Relaxed structures from a DFT study of the etch step CH2F2(g) → CH2F (on 1 Ge) + F (on 1 Ge) (CH2F2 breaking its C-F bond) on bare Ge(100), with buckled dimers (p(2×2))

They can include metastable forms, forms that only their symmetry keeps from distorting, and reference structures, such as a clean host or a free molecule. Many lattices were held, and may come from another functional. Learned potentials proposed many of the starting structures, and made any amorphous part.

A slab (1 C, 2 F, 56 Ge and 18 H atoms), relaxed in r2SCAN+rVV10 with the first 32 atoms held:
77
Lattice="11.3135 0 0 0 11.3135 0 0 0 25" pbc="T T F"
H 3.683 0.842 6.007
H 9.322 0.855 6
H 4.815 1.974 6.007
H 10.459 1.992 6
H 0.855 3.665 6
H 6.498 3.683 6.007
H 1.992 4.802 6
H 7.63 4.815 6.007
H 3.665 6.511 6
H 9.34 6.498 6.007
H 4.802 7.649 6
H 10.472 7.63 6.007
H 0.842 9.34 6.007
H 6.511 9.322 6
H 1.974 10.472 6.007
H 7.649 10.459 6
Ge 2.828 0 6.938
Ge 8.485 0 6.938
Ge 0 2.828 6.938
Ge 5.657 2.828 6.938
Ge 2.828 5.657 6.938
Ge 8.485 5.657 6.938
Ge 0 8.485 6.938
Ge 5.657 8.485 6.938
Ge 1.414 1.414 8.352
Ge 7.071 1.414 8.352
Ge 4.243 4.243 8.352
Ge 9.899 4.243 8.352
Ge 1.414 7.071 8.352
Ge 7.071 7.071 8.352
Ge 4.243 9.899 8.352
Ge 9.899 9.899 8.352
Ge 11.304 0.009 9.767
Ge 8.531 2.783 9.765
Ge 2.786 2.872 9.763
Ge 0.013 5.645 9.765
Ge 5.649 5.665 9.768
Ge 2.874 8.439 9.765
Ge 8.441 8.527 9.764
Ge 5.669 11.299 9.764
Ge 4.226 1.433 11.082
Ge 7.095 4.219 11.091
Ge 9.877 7.086 11.086
Ge 1.436 9.874 11.09
Ge 9.919 1.391 11.276
Ge 1.396 4.261 11.276
Ge 4.264 7.049 11.276
Ge 7.049 9.915 11.276
Ge 2.828 0.005 12.477
Ge 5.653 2.825 12.476
Ge 8.486 5.66 12.484
Ge 11.308 8.482 12.479
Ge 8.478 -0.001 12.737
Ge 11.31 2.831 12.736
Ge 2.832 5.654 12.739
Ge 5.657 8.481 12.744
Ge 1.569 1.454 14.076
Ge 7.103 1.57 14.078
Ge 4.22 4.08 14.066
Ge 9.74 4.204 14.083
Ge 7.232 7.096 14.08
Ge 1.436 7.217 14.075
Ge 9.855 9.739 14.079
Ge 4.088 9.873 14.076
Ge 4.961 0.7 14.861
Ge 6.357 4.955 14.898
Ge 10.61 6.345 14.867
Ge 0.677 10.631 14.853
Ge 3.27 2.394 15.7
Ge 8.054 3.253 15.715
Ge 8.925 8.038 15.709
Ge 2.362 8.944 15.676
H 3.726 6.105 16.803
H 4.972 7.452 16.826
F 5.622 5.596 17.26
C 4.6 6.539 17.3
F 4.324 6.771 18.596

A slab (1 C, 2 F, 56 Ge and 18 H atoms), relaxed in r2SCAN+rVV10 with the first 32 atoms held:
77
Lattice="11.3135 0 0 0 11.3135 0 0 0 25" pbc="T T F"
H 3.683 0.842 6.007
H 9.322 0.855 6
H 4.815 1.974 6.007
H 10.459 1.992 6
H 0.855 3.665 6
H 6.498 3.683 6.007
H 1.992 4.802 6
H 7.63 4.815 6.007
H 3.665 6.511 6
H 9.34 6.498 6.007
H 4.802 7.649 6
H 10.472 7.63 6.007
H 0.842 9.34 6.007
H 6.511 9.322 6
H 1.974 10.472 6.007
H 7.649 10.459 6
Ge 2.828 0 6.938
Ge 8.485 0 6.938
Ge 0 2.828 6.938
Ge 5.657 2.828 6.938
Ge 2.828 5.657 6.938
Ge 8.485 5.657 6.938
Ge 0 8.485 6.938
Ge 5.657 8.485 6.938
Ge 1.414 1.414 8.352
Ge 7.071 1.414 8.352
Ge 4.243 4.243 8.352
Ge 9.899 4.243 8.352
Ge 1.414 7.071 8.352
Ge 7.071 7.071 8.352
Ge 4.243 9.899 8.352
Ge 9.899 9.899 8.352
Ge 11.294 0.02 9.761
Ge 8.522 2.79 9.768
Ge 2.791 2.862 9.763
Ge 0.017 5.649 9.764
Ge 5.655 5.658 9.777
Ge 2.876 8.436 9.76
Ge 8.45 8.523 9.763
Ge 5.664 11.296 9.765
Ge 4.238 1.442 11.099
Ge 7.1 4.216 11.119
Ge 9.869 7.071 11.096
Ge 1.429 9.88 11.065
Ge 9.911 1.4 11.275
Ge 1.398 4.255 11.258
Ge 4.261 7.047 11.274
Ge 7.056 9.913 11.259
Ge 5.626 2.847 12.507
Ge 8.474 5.682 12.514
Ge 0.002 8.495 12.455
Ge 2.817 11.302 12.459
Ge 8.452 0.018 12.729
Ge 11.289 2.861 12.731
Ge 2.858 5.609 12.724
Ge 5.705 8.444 12.72
Ge 1.575 1.491 14.041
Ge 1.362 7.102 14.002
Ge 9.813 9.729 14.046
Ge 4.217 9.936 14.007
Ge 7.122 1.61 14.099
Ge 4.27 4.116 14.105
Ge 9.703 4.19 14.116
Ge 7.201 7.039 14.102
Ge 0.537 10.767 14.846
Ge 4.973 0.778 14.87
Ge 10.531 6.344 14.893
Ge 6.246 5.066 15.242
Ge 2.297 9.011 15.217
Ge 3.245 2.425 15.686
Ge 8.873 8.066 15.698
Ge 8.036 3.266 15.774
F 5.664 5.656 16.82
C 2.59 8.576 17.144
H 3.35 7.795 17.239
F 1.389 8.1 17.667
H 2.888 9.467 17.705

A slab (1 C, 2 F, 56 Ge and 18 H atoms), relaxed in r2SCAN+rVV10 with the first 32 atoms held:
77
Lattice="11.3135 0 0 0 11.3135 0 0 0 25" pbc="T T F"
H 3.683 0.842 6.007
H 9.322 0.855 6
H 4.815 1.974 6.007
H 10.459 1.992 6
H 0.855 3.665 6
H 6.498 3.683 6.007
H 1.992 4.802 6
H 7.63 4.815 6.007
H 3.665 6.511 6
H 9.34 6.498 6.007
H 4.802 7.649 6
H 10.472 7.63 6.007
H 0.842 9.34 6.007
H 6.511 9.322 6
H 1.974 10.472 6.007
H 7.649 10.459 6
Ge 2.828 0 6.938
Ge 8.485 0 6.938
Ge 0 2.828 6.938
Ge 5.657 2.828 6.938
Ge 2.828 5.657 6.938
Ge 8.485 5.657 6.938
Ge 0 8.485 6.938
Ge 5.657 8.485 6.938
Ge 1.414 1.414 8.352
Ge 7.071 1.414 8.352
Ge 4.243 4.243 8.352
Ge 9.899 4.243 8.352
Ge 1.414 7.071 8.352
Ge 7.071 7.071 8.352
Ge 4.243 9.899 8.352
Ge 9.899 9.899 8.352
Ge 11.303 0.011 9.766
Ge 8.529 2.785 9.764
Ge 2.783 2.875 9.765
Ge 0.01 5.649 9.764
Ge 5.646 5.668 9.768
Ge 2.872 8.441 9.766
Ge 8.439 8.531 9.764
Ge 5.666 11.302 9.763
Ge 4.222 1.435 11.084
Ge 7.096 4.225 11.09
Ge 9.878 7.094 11.086
Ge 1.437 9.881 11.09
Ge 9.919 1.396 11.274
Ge 1.393 4.268 11.275
Ge 4.263 7.054 11.278
Ge 7.046 9.92 11.275
Ge 2.828 0.007 12.482
Ge 5.651 2.832 12.472
Ge 8.484 5.67 12.481
Ge 11.305 8.495 12.478
Ge 8.475 0.007 12.732
Ge 11.308 2.839 12.734
Ge 2.826 5.663 12.74
Ge 5.654 8.488 12.744
Ge 1.567 1.464 14.074
Ge 7.1 1.578 14.075
Ge 4.218 4.088 14.065
Ge 9.74 4.216 14.079
Ge 7.227 7.102 14.076
Ge 1.433 7.23 14.076
Ge 9.847 9.75 14.076
Ge 4.089 9.878 14.085
Ge 0.667 10.646 14.845
Ge 4.96 0.707 14.864
Ge 6.357 4.96 14.888
Ge 10.605 6.36 14.861
Ge 3.27 2.402 15.699
Ge 8.05 3.263 15.707
Ge 8.915 8.049 15.702
Ge 2.349 8.966 15.677
H 4.032 6.597 16.363
F 5.412 7.842 17.112
C 4.675 6.715 17.24
F 5.557 5.647 17.27
H 4.138 6.73 18.189

A slab (1 C, 2 F, 56 Ge and 18 H atoms), relaxed in r2SCAN+rVV10 with the first 32 atoms held:
77
Lattice="11.3135 0 0 0 11.3135 0 0 0 25" pbc="T T F"
H 3.683 0.842 6.007
H 9.322 0.855 6
H 4.815 1.974 6.007
H 10.459 1.992 6
H 0.855 3.665 6
H 6.498 3.683 6.007
H 1.992 4.802 6
H 7.63 4.815 6.007
H 3.665 6.511 6
H 9.34 6.498 6.007
H 4.802 7.649 6
H 10.472 7.63 6.007
H 0.842 9.34 6.007
H 6.511 9.322 6
H 1.974 10.472 6.007
H 7.649 10.459 6
Ge 2.828 0 6.938
Ge 8.485 0 6.938
Ge 0 2.828 6.938
Ge 5.657 2.828 6.938
Ge 2.828 5.657 6.938
Ge 8.485 5.657 6.938
Ge 0 8.485 6.938
Ge 5.657 8.485 6.938
Ge 1.414 1.414 8.352
Ge 7.071 1.414 8.352
Ge 4.243 4.243 8.352
Ge 9.899 4.243 8.352
Ge 1.414 7.071 8.352
Ge 7.071 7.071 8.352
Ge 4.243 9.899 8.352
Ge 9.899 9.899 8.352
Ge 11.305 0.011 9.766
Ge 8.53 2.784 9.766
Ge 2.782 2.875 9.764
Ge 0.01 5.647 9.766
Ge 5.644 5.668 9.763
Ge 2.874 8.44 9.766
Ge 8.439 8.533 9.763
Ge 5.666 11.305 9.765
Ge 4.217 1.435 11.087
Ge 7.089 4.223 11.085
Ge 9.877 7.096 11.084
Ge 1.437 9.879 11.089
Ge 9.925 1.396 11.277
Ge 1.393 4.265 11.277
Ge 4.266 7.051 11.277
Ge 7.05 9.924 11.274
Ge 2.827 0.002 12.484
Ge 5.656 2.828 12.477
Ge 8.483 5.656 12.47
Ge 0.005 8.483 12.477
Ge 0.003 2.831 12.744
Ge 2.828 5.658 12.738
Ge 5.662 8.487 12.737
Ge 8.493 11.311 12.737
Ge 1.571 1.451 14.087
Ge 7.107 1.565 14.071
Ge 4.21 4.09 14.076
Ge 9.743 4.223 14.058
Ge 7.236 7.111 14.075
Ge 1.448 7.229 14.073
Ge 9.875 9.743 14.079
Ge 4.095 9.867 14.078
Ge 6.348 4.975 14.846
Ge 4.968 0.695 14.854
Ge 10.629 6.351 14.875
Ge 0.702 10.62 14.866
Ge 3.281 2.385 15.698
Ge 8.036 3.286 15.663
Ge 8.931 8.049 15.706
Ge 2.392 8.924 15.699
F 0.141 3.177 16.803
F 0.23 5.336 17.273
C 11.131 4.107 17.739
H 10.044 4.129 17.852
H 0.37 3.896 18.657

A slab (1 C, 2 F, 56 Ge and 18 H atoms), relaxed in r2SCAN+rVV10 with the first 32 atoms held:
77
Lattice="11.3135 0 0 0 11.3135 0 0 0 25" pbc="T T F"
H 3.683 0.842 6.007
H 9.322 0.855 6
H 4.815 1.974 6.007
H 10.459 1.992 6
H 0.855 3.665 6
H 6.498 3.683 6.007
H 1.992 4.802 6
H 7.63 4.815 6.007
H 3.665 6.511 6
H 9.34 6.498 6.007
H 4.802 7.649 6
H 10.472 7.63 6.007
H 0.842 9.34 6.007
H 6.511 9.322 6
H 1.974 10.472 6.007
H 7.649 10.459 6
Ge 2.828 0 6.938
Ge 8.485 0 6.938
Ge 0 2.828 6.938
Ge 5.657 2.828 6.938
Ge 2.828 5.657 6.938
Ge 8.485 5.657 6.938
Ge 0 8.485 6.938
Ge 5.657 8.485 6.938
Ge 1.414 1.414 8.352
Ge 7.071 1.414 8.352
Ge 4.243 4.243 8.352
Ge 9.899 4.243 8.352
Ge 1.414 7.071 8.352
Ge 7.071 7.071 8.352
Ge 4.243 9.899 8.352
Ge 9.899 9.899 8.352
Ge 11.303 0.011 9.767
Ge 8.53 2.783 9.764
Ge 2.783 2.874 9.764
Ge 0.013 5.647 9.763
Ge 5.646 5.667 9.766
Ge 2.873 8.441 9.765
Ge 8.438 8.532 9.763
Ge 5.664 11.306 9.765
Ge 4.217 1.437 11.089
Ge 7.089 4.218 11.087
Ge 9.879 7.094 11.08
Ge 1.436 9.879 11.089
Ge 9.92 1.395 11.277
Ge 1.393 4.265 11.275
Ge 4.263 7.051 11.275
Ge 7.047 9.924 11.273
Ge 2.824 0.003 12.483
Ge 5.644 2.835 12.48
Ge 8.484 5.665 12.465
Ge 11.306 8.491 12.476
Ge 8.478 0.008 12.738
Ge 11.311 2.834 12.739
Ge 2.827 5.66 12.738
Ge 5.653 8.49 12.735
Ge 1.566 1.454 14.082
Ge 7.096 1.577 14.077
Ge 4.207 4.09 14.078
Ge 9.736 4.216 14.071
Ge 7.228 7.099 14.053
Ge 1.443 7.231 14.075
Ge 9.864 9.756 14.075
Ge 4.088 9.871 14.081
Ge 10.615 6.356 14.848
Ge 4.956 0.704 14.86
Ge 6.339 4.976 14.882
Ge 0.694 10.625 14.864
Ge 3.269 2.394 15.708
Ge 8.045 3.273 15.697
Ge 8.923 8.044 15.674
Ge 2.382 8.928 15.698
F 5.733 5.883 17.237
H 7.686 5.752 17.707
C 6.737 6.009 18.185
H 6.693 7.028 18.575
F 6.473 5.126 19.171

A slab (1 C, 2 F, 56 Ge and 20 H atoms), relaxed in r2SCAN+rVV10 with the first 32 atoms held:
79
Lattice="11.3135 0 0 0 11.3135 0 0 0 25" pbc="T T F"
H 3.683 0.842 6.007
H 9.322 0.855 6
H 4.815 1.974 6.007
H 10.459 1.992 6
H 0.855 3.665 6
H 6.498 3.683 6.007
H 1.992 4.802 6
H 7.63 4.815 6.007
H 3.665 6.511 6
H 9.34 6.498 6.007
H 4.802 7.648 6
H 10.472 7.63 6.007
H 0.842 9.34 6.007
H 6.511 9.322 6
H 1.974 10.472 6.007
H 7.648 10.459 6
Ge 2.828 0 6.938
Ge 8.485 0 6.938
Ge 0 2.828 6.938
Ge 5.657 2.828 6.938
Ge 2.828 5.657 6.938
Ge 8.485 5.657 6.938
Ge 0 8.485 6.938
Ge 5.657 8.485 6.938
Ge 1.414 1.414 8.352
Ge 7.071 1.414 8.352
Ge 4.243 4.243 8.352
Ge 9.899 4.243 8.352
Ge 1.414 7.071 8.352
Ge 7.071 7.071 8.352
Ge 4.243 9.899 8.352
Ge 9.899 9.899 8.352
Ge 11.299 0.016 9.77
Ge 8.52 2.794 9.768
Ge 2.796 2.859 9.762
Ge 0.014 5.639 9.757
Ge 5.645 5.671 9.77
Ge 2.863 8.451 9.765
Ge 8.452 8.517 9.76
Ge 5.675 11.298 9.758
Ge 4.235 1.42 11.088
Ge 7.088 4.23 11.106
Ge 9.89 7.078 11.083
Ge 1.429 9.886 11.1
Ge 9.906 1.407 11.279
Ge 1.393 4.247 11.257
Ge 4.251 7.062 11.271
Ge 7.062 9.918 11.258
Ge 2.797 0.048 12.474
Ge 5.612 2.856 12.473
Ge 8.462 5.703 12.478
Ge 11.263 8.517 12.462
Ge 0.018 2.817 12.743
Ge 2.823 5.637 12.715
Ge 5.676 8.487 12.72
Ge 8.496 11.292 12.738
Ge 7.023 1.509 14.03
Ge 9.81 4.295 14.04
Ge 1.358 7.166 14.001
Ge 4.155 9.951 14.025
Ge 1.549 1.403 14.095
Ge 4.206 4.091 14.072
Ge 7.226 7.108 14.075
Ge 9.904 9.756 14.087
Ge 4.875 0.784 14.925
Ge 10.542 6.445 14.934
Ge 6.114 5.2 15.153
Ge 0.467 10.836 15.25
Ge 7.889 3.425 15.292
Ge 2.236 9.068 15.272
Ge 3.177 2.465 15.714
Ge 8.851 8.134 15.716
H 8.268 3.038 16.731
H 0.146 11.154 16.731
F 5.679 5.639 16.816
H 3.505 7.675 17.064
C 2.693 8.408 17.103
F 1.558 7.784 17.622
H 2.962 9.238 17.762

A slab (1 C, 2 F, 56 Ge and 18 H atoms), relaxed in r2SCAN+rVV10 with the first 32 atoms held:
77
Lattice="11.3135 0 0 0 11.3135 0 0 0 25" pbc="T T F"
H 3.683 0.842 6.007
H 9.322 0.855 6
H 4.815 1.974 6.007
H 10.459 1.992 6
H 0.855 3.665 6
H 6.498 3.683 6.007
H 1.992 4.802 6
H 7.63 4.815 6.007
H 3.665 6.511 6
H 9.34 6.498 6.007
H 4.802 7.648 6
H 10.472 7.63 6.007
H 0.842 9.34 6.007
H 6.511 9.322 6
H 1.974 10.472 6.007
H 7.648 10.459 6
Ge 2.828 0 6.938
Ge 8.485 0 6.938
Ge 0 2.828 6.938
Ge 5.657 2.828 6.938
Ge 2.828 5.657 6.938
Ge 8.485 5.657 6.938
Ge 0 8.485 6.938
Ge 5.657 8.485 6.938
Ge 1.414 1.414 8.352
Ge 7.071 1.414 8.352
Ge 4.243 4.243 8.352
Ge 9.899 4.243 8.352
Ge 1.414 7.071 8.352
Ge 7.071 7.071 8.352
Ge 4.243 9.899 8.352
Ge 9.899 9.899 8.352
Ge 11.294 0.021 9.761
Ge 8.521 2.792 9.767
Ge 2.79 2.861 9.763
Ge 0.018 5.645 9.761
Ge 5.654 5.66 9.774
Ge 2.874 8.439 9.76
Ge 8.451 8.523 9.762
Ge 5.664 11.296 9.765
Ge 4.231 1.433 11.1
Ge 7.094 4.216 11.12
Ge 9.875 7.074 11.09
Ge 1.426 9.882 11.067
Ge 9.911 1.405 11.274
Ge 1.397 4.254 11.258
Ge 4.262 7.052 11.272
Ge 7.057 9.917 11.259
Ge 5.615 2.846 12.506
Ge 8.47 5.692 12.502
Ge 11.307 8.505 12.454
Ge 2.807 11.302 12.469
Ge 8.453 0.027 12.729
Ge 11.286 2.866 12.734
Ge 2.855 5.614 12.717
Ge 5.704 8.454 12.721
Ge 1.363 7.112 13.989
Ge 9.815 9.74 14.045
Ge 4.221 9.95 14.012
Ge 1.568 1.498 14.055
Ge 7.124 1.623 14.101
Ge 4.263 4.122 14.102
Ge 9.703 4.212 14.107
Ge 7.204 7.05 14.095
Ge 4.978 0.796 14.88
Ge 10.535 6.362 14.894
Ge 0.547 10.764 14.856
Ge 6.241 5.079 15.232
Ge 2.31 9.004 15.221
Ge 3.243 2.44 15.695
Ge 8.869 8.082 15.698
Ge 8.038 3.287 15.77
F 5.657 5.673 16.809
C 2.626 8.496 17.128
H 3.431 7.755 17.178
F 1.46 7.92 17.627
H 2.874 9.37 17.736
